Relaxed structures from a DFT study of SiH2SiH2 adsorbed on Si-terminated Mo3Si(110)

They can include metastable forms and reference structures, such as a clean host or a free molecule. Learned potentials proposed many of the starting structures, and made any amorphous part.

A slab (H4Mo48Si26), relaxed in rev-vdW-DF2 with the first 32 atoms held:
78
Lattice="11.9807 0 0 -3.9936 11.2955 0 0 0 22.5" pbc="T T F"
Si 5.99 0 6
Si 9.984 1.412 6
Si 1.997 2.824 6
Si 5.99 4.236 6
Si -1.997 5.648 6
Si 1.997 7.06 6
Si 5.99 8.472 6
Si -1.997 9.884 6
Mo 0.499 0.706 6.865
Mo 3.494 0.706 6.865
Mo -0.499 3.53 6.865
Mo 8.486 3.53 6.865
Mo 4.493 6.354 6.865
Mo 7.488 6.354 6.865
Mo 0.499 9.178 6.865
Mo 3.494 9.178 6.865
Mo 7.987 0.706 7.729
Mo 5.99 2.118 7.729
Mo 3.994 3.53 7.729
Mo 1.997 4.942 7.729
Mo 0 6.354 7.729
Mo -1.997 7.766 7.729
Mo 7.987 9.178 7.729
Mo 5.99 10.589 7.729
Mo 1.498 2.118 8.594
Mo 10.483 2.118 8.594
Mo 6.489 4.942 8.594
Mo 9.485 4.942 8.594
Mo 2.496 7.766 8.594
Mo 5.491 7.766 8.594
Mo -1.498 10.589 8.594
Mo 1.498 10.589 8.594
Si 0.009 0.003 9.426
Si 3.977 1.408 9.433
Si 7.987 2.833 9.426
Si 0.001 4.237 9.428
Si 3.986 5.651 9.433
Si 7.989 7.043 9.433
Si 0.005 8.465 9.433
Si 3.992 9.882 9.417
Mo 9.422 0.618 10.318
Mo 6.551 0.799 10.317
Mo 5.4 3.466 10.319
Mo 2.526 3.623 10.34
Mo -1.419 6.413 10.34
Mo -2.526 9.071 10.319
Mo 6.557 9.267 10.317
Mo 1.45 6.286 10.361
Mo 1.982 0.679 11.147
Mo 7.967 4.919 11.147
Mo 4.019 7.8 11.141
Mo 2.021 9.213 11.141
Mo -0.018 2.091 11.15
Mo 9.964 3.504 11.15
Mo 5.992 6.362 11.153
Mo 0.008 10.595 11.153
Mo 4.424 2.02 12.078
Mo 7.522 2.187 12.116
Mo 8.417 7.668 12.078
Mo 4.449 10.528 12.109
Mo 7.542 10.645 12.116
Mo 0.365 4.752 12.17
Mo 3.588 5.111 12.226
Mo -0.371 7.91 12.225
Si 6.037 0.075 12.693
Si 9.932 1.339 12.692
Si 2.041 2.811 12.698
Si 5.938 4.161 12.691
Si 9.957 5.686 12.698
Si 2.035 7.114 12.726
Si 6.045 8.54 12.693
Si -2.05 9.809 12.691
H 3.76 4.926 13.994
H -0.603 8.012 13.994
Si 1.986 4.883 14.131
Si -0.052 6.325 14.13
H 2.09 4.553 15.583
H -0.397 6.313 15.583

A slab (H4Mo48Si26), relaxed in rev-vdW-DF2 with the first 32 atoms held:
78
Lattice="11.9807 0 0 -3.9936 11.2955 0 0 0 22.5" pbc="T T F"
Si 5.99 0 6
Si 9.984 1.412 6
Si 1.997 2.824 6
Si 5.99 4.236 6
Si -1.997 5.648 6
Si 1.997 7.06 6
Si 5.99 8.472 6
Si -1.997 9.884 6
Mo 0.499 0.706 6.865
Mo 3.494 0.706 6.865
Mo -0.499 3.53 6.865
Mo 8.486 3.53 6.865
Mo 4.493 6.354 6.865
Mo 7.488 6.354 6.865
Mo 0.499 9.178 6.865
Mo 3.494 9.178 6.865
Mo 7.987 0.706 7.729
Mo 5.99 2.118 7.729
Mo 3.994 3.53 7.729
Mo 1.997 4.942 7.729
Mo 0 6.354 7.729
Mo -1.997 7.766 7.729
Mo 7.987 9.178 7.729
Mo 5.99 10.589 7.729
Mo 1.498 2.118 8.594
Mo 10.483 2.118 8.594
Mo 6.489 4.942 8.594
Mo 9.485 4.942 8.594
Mo 2.496 7.766 8.594
Mo 5.491 7.766 8.594
Mo -1.498 10.589 8.594
Mo 1.498 10.589 8.594
Si 3.987 1.402 9.426
Si 7.987 2.837 9.429
Si -0.013 4.231 9.437
Si 3.992 5.656 9.429
Si 7.991 7.053 9.436
Si 0.001 8.469 9.426
Si 3.992 9.864 9.441
Si 7.988 11.286 9.446
Mo 9.414 0.628 10.302
Mo 6.546 0.796 10.319
Mo 5.423 3.442 10.32
Mo 2.556 3.618 10.318
Mo 1.421 6.287 10.318
Mo -1.459 6.437 10.345
Mo -2.514 9.096 10.329
Mo 6.567 9.22 10.369
Mo 2.015 0.73 11.144
Mo -0.003 2.117 11.148
Mo 9.967 3.504 11.145
Mo 5.963 6.323 11.138
Mo 3.971 7.744 11.148
Mo 7.973 4.933 11.152
Mo 2.003 9.19 11.155
Mo 0.005 10.598 11.154
Mo 7.576 10.725 12.042
Mo 4.445 2.054 12.106
Mo 7.531 2.187 12.108
Mo 0.445 4.845 12.073
Mo 3.528 5.006 12.12
Mo 4.439 10.541 12.086
Mo 8.401 7.616 12.175
Mo -0.382 7.925 12.207
Si 6.037 0.068 12.689
Si 9.932 1.338 12.688
Si 2.043 2.893 12.69
Si 5.938 4.173 12.691
Si -1.934 5.622 12.709
Si 1.955 6.986 12.697
Si -2.072 9.876 12.712
Si 5.913 8.511 12.754
H -0.272 7.773 13.988
Si -2.023 7.674 14.099
Si 7.25 7.839 14.503
H 6.881 6.573 15.218
H 7.52 8.921 15.501
H -1.934 7.612 15.586
